Relaxed crystal structures

PuPd3 (Pm-3m), relaxed in r2SCAN:
{"group": "Pm-3m", "cell": {"a": 4.137}, "sites": [["Pu", "1a", 0, 0, 0], ["Pd", "3c", 0, 0.5, 0.5]]}

GdIn3 (Pm-3m), relaxed in r2SCAN:
{"group": "Pm-3m", "cell": {"a": 4.632}, "sites": [["Gd", "1a", 0, 0, 0], ["In", "3c", 0, 0.5, 0.5]]}

PuPt3 (Pm-3m), relaxed in r2SCAN:
{"group": "Pm-3m", "cell": {"a": 4.139}, "sites": [["Pu", "1a", 0, 0, 0], ["Pt", "3c", 0, 0.5, 0.5]]}
